Relaxed crystal structures

TbAl3 (R-3m), relaxed in r2SCAN:
{"group": "R-3m", "cell": {"a": 6.101, "c": 35.822}, "sites": [["Tb", "3a", 0, 0, 0], ["Tb", "6c", 0, 0, 0.1307], ["Tb", "6c", 0, 0, 0.4001], ["Al", "9e", 0.5, 0, 0], ["Al", "18h", 0.1481, 0.8519, 0.7328], ["Al", "18h", 0.1632, 0.8368, 0.1997]]}

TbNiAl4 (Cmcm), relaxed in r2SCAN:
{"group": "Cmcm", "cell": {"a": 4.045, "b": 15.378, "c": 6.577}, "sites": [["Tb", "4c", 0, 0.1169, 0.25], ["Ni", "4c", 0, 0.7735, 0.25], ["Al", "4c", 0, 0.9224, 0.25], ["Al", "4b", 0, 0.5, 0], ["Al", "8f", 0, 0.3103, 0.0531]]}

TbTh2Al7 (Cmmm), relaxed in r2SCAN:
{"group": "Cmmm", "cell": {"a": 4.398, "b": 22.56, "c": 4.327}, "sites": [["Tb", "2a", 0, 0, 0], ["Th", "4i", 0, 0.1913, 0], ["Al", "2c", 0.5, 0, 0.5], ["Al", "4j", 0, 0.0931, 0.5], ["Al", "4i", 0, 0.4063, 0], ["Al", "4j", 0, 0.3177, 0.5]]}

TbTh2Al5Ge2 (Cmmm), no spin, relaxed in r2SCAN:
{"group": "Cmmm", "cell": {"a": 4.326, "b": 23.166, "c": 4.294}, "sites": [["Tb", "2a", 0, 0, 0], ["Th", "4i", 0, 0.187, 0], ["Al", "2c", 0.5, 0, 0.5], ["Al", "4j", 0, 0.0898, 0.5], ["Al", "4i", 0, 0.41, 0], ["Ge", "4j", 0, 0.306, 0.5]]}

TbTh2Al6 (P6/mmm), relaxed in r2SCAN:
{"group": "P6/mmm", "cell": {"a": 4.487, "c": 23.2}, "sites": [["Tb", "2e", 0, 0, 0.0749], ["Th", "2e", 0, 0, 0.2374], ["Th", "2e", 0, 0, 0.4122], ["Al", "2c", "1/3", "2/3", 0], ["Al", "4h", "1/3", "2/3", 0.1503], ["Al", "4h", "1/3", "2/3", 0.3245], ["Al", "2d", "1/3", "2/3", 0.5]]}

TbTh2Al6 (C2/m), relaxed in r2SCAN:
{"group": "C2/m", "cell": {"a": 11.232, "b": 4.399, "c": 8.662, "beta": 104.54}, "sites": [["Tb", "2a", 0, 0, 0], ["Th", "4i", 0.3289, 0, 0.3368], ["Al", "4i", 0.9487, 0, 0.6153], ["Al", "4i", 0.2799, 0, 0.9468], ["Al", "4i", 0.6054, 0, 0.2713]]}

TbTh2Al6 (P6/mmm), relaxed in r2SCAN:
{"group": "P6/mmm", "cell": {"a": 4.513, "c": 22.845}, "sites": [["Th", "1a", 0, 0, 0], ["Tb", "2e", 0, 0, 0.1603], ["Th", "2e", 0, 0, 0.3248], ["Th", "1b", 0, 0, 0.5], ["Al", "4h", "1/3", "2/3", 0.0845], ["Al", "4h", "1/3", "2/3", 0.237], ["Al", "4h", "1/3", "2/3", 0.4122]]}

TbThAl4 (P6/mmm), relaxed in r2SCAN:
{"group": "P6/mmm", "cell": {"a": 4.479, "c": 22.992}, "sites": [["Tb", "1a", 0, 0, 0], ["Tb", "2e", 0, 0, 0.1543], ["Th", "2e", 0, 0, 0.3218], ["Th", "1b", 0, 0, 0.5], ["Al", "4h", "1/3", "2/3", 0.0756], ["Al", "4h", "1/3", "2/3", 0.233], ["Al", "4h", "1/3", "2/3", 0.4108]]}

Tb3Th3Al12H (P3m1), no spin, relaxed in r2SCAN:
{"group": "P3m1", "cell": {"a": 4.485, "c": 22.828}, "sites": [["Tb", "1a", 0, 0, 0], ["Tb", "1a", 0, 0, 0.1566], ["Tb", "1a", 0, 0, 0.8471], ["Th", "1a", 0, 0, 0.3245], ["Th", "1a", 0, 0, 0.6802], ["Th", "1a", 0, 0, 0.5024], ["Al", "1b", "1/3", "2/3", 0.0758], ["Al", "1b", "1/3", "2/3", 0.232], ["Al", "1b", "1/3", "2/3", 0.4176], ["Al", "1b", "1/3", "2/3", 0.5921], ["Al", "1b", "1/3", "2/3", 0.7694], ["Al", "1b", "1/3", "2/3", 0.9243], ["Al", "1c", "2/3", "1/3", 0.0753], ["Al", "1c", "2/3", "1/3", 0.2339], ["Al", "1c", "2/3", "1/3", 0.4145], ["Al", "1c", "2/3", "1/3", 0.5923], ["Al", "1c", "2/3", "1/3", 0.7697], ["Al", "1c", "2/3", "1/3", 0.9247], ["H", "1b", "1/3", "2/3", 0.3207]]}

Tb2ThAl6 (P6/mmm), relaxed in r2SCAN:
{"group": "P6/mmm", "cell": {"a": 4.537, "c": 10.92}, "sites": [["Tb", "2e", 0, 0, 0.1595], ["Th", "1b", 0, 0, 0.5], ["Al", "2c", "1/3", "2/3", 0], ["Al", "4h", "1/3", "2/3", 0.3184]]}

TbAl (Pbcm), relaxed in r2SCAN:
{"group": "Pbcm", "cell": {"a": 5.832, "b": 11.44, "c": 5.619}, "sites": [["Tb", "4d", 0.1647, 0.0143, 0.25], ["Tb", "4d", 0.4045, 0.3335, 0.25], ["Al", "4c", 0.9336, 0.25, 0], ["Al", "4d", 0.665, 0.0997, 0.25]]}

Tb2ThAl6 (I41/amd), relaxed in r2SCAN:
{"group": "I4_1/amd", "origin": 2, "cell": {"a": 5.605, "c": 23.778}, "sites": [["Th", "4a", 0, 0.75, 0.125], ["Tb", "8e", 0, 0.25, 0.2085], ["Al", "8c", 0, 0, 0], ["Al", "16h", 0, 0.0011, 0.3332]]}

Tb2ThAl6 (P-3m1), relaxed in r2SCAN:
{"group": "P-3m1", "cell": {"a": 5.601, "c": 13.715}, "sites": [["Tb", "2c", 0, 0, 0.124], ["Tb", "2d", "1/3", "2/3", 0.7942], ["Th", "2d", "1/3", "2/3", 0.5422], ["Al", "3e", 0.5, 0, 0], ["Al", "6i", 0.1661, 0.8339, 0.3292], ["Al", "2d", "1/3", "2/3", 0.1644], ["Al", "1b", 0, 0, 0.5]]}
